Ba2CN2BrCl (Cm)

This crystal was modelled from Ba2CN2Br2 (C2/m; itself a constructed crystal) by replacing 50% of the Br by Cl in an ordered pattern.

Method
Our DFT code relaxed the cell in r2SCAN, with our DFT code's soft PAW datasets, plane waves to 500 eV, Gaussian smearing of 0.02 eV. A copy was also relaxed with the hybrid HSE06 (our DFT code) and PBEsol (our DFT code).

Computing times, on virtual CPUs of a shared AMD EPYC server
Method | k-points | One run
r2SCAN (our DFT code) | 6×6×3 | 56 s on 1 CPU
r2SCAN (VASP) | 6×6×3 | not given
PBEsol (our DFT code) | 6×6×3 | 30 s on 1 CPU
rSCAN (Quantum ESPRESSO) | 6×6×3 | not given
DD-RSH-CAM (VASP) | 3×3×2 | not given
HSE06 (our DFT code) | 4×4×2 | 72 s on 1 CPU
One run is the wall time to compute the 7-atom cell from scratch, at fixed geometry with those k-points, plus any analysis of its bands, orbitals and charges, which differs between methods. One run of DD-RSH-CAM (VASP) leaves out the run for its permittivity. Semilocal runs correct the energies, forces and stresses of HSE06 (our DFT code) for a coarse k-mesh, and a single run's time leaves them out.

The formation energy's elemental references include the Br2 molecule and diamond-cubic C. The HSE06 k-mesh is coarse, which can put its gap about 0.05 eV off.

Structure
{"space_group": "Cm (No. 8)", "abc_angstrom": [10.206, 4.633, 7.73], "angles": [90, 96.63, 90], "sites": [["C", "2a", 0.9998, 0, 0.0008], ["N", "2a", 0.8885, 0, 0.0479], ["N", "2a", 0.111, 0, 0.9534], ["Cl", "2a", 0.635, 0, 0.3476], ["Br", "2a", 0.3667, 0, 0.6495], ["Ba", "2a", 0.677, 0, 0.7796], ["Ba", "2a", 0.3221, 0, 0.2211]]}

Properties
Band gap (eV): r2SCAN gives 4.37, HSE06 gives 5.06, PBEsol gives 3.97
Formation energy (eV/atom): r2SCAN gives −1.781, HSE06 gives −1.638, PBEsol gives −1.589
Volume per atom (Å³): r2SCAN gives 25.94, HSE06 gives 26.06, PBEsol gives 24.94
Mean static permittivity: r2SCAN gives 7.8, PBEsol gives 8.2
Bulk modulus (GPa): HSE06 gives 35, PBEsol gives 38

In r2SCAN the gap is indirect; the valence edge is mainly N p. The hybrid DD-RSH-CAM in the program VASP disagrees on the band gap, giving 6.59 eV.

Stability
At 0 K, r2SCAN finds no imaginary vibration at the zone centre. Its r2SCAN energy of mixing from Ba2CN2Br2 and Ba2CN2Cl2 in the C2/m structure is +6 meV/atom.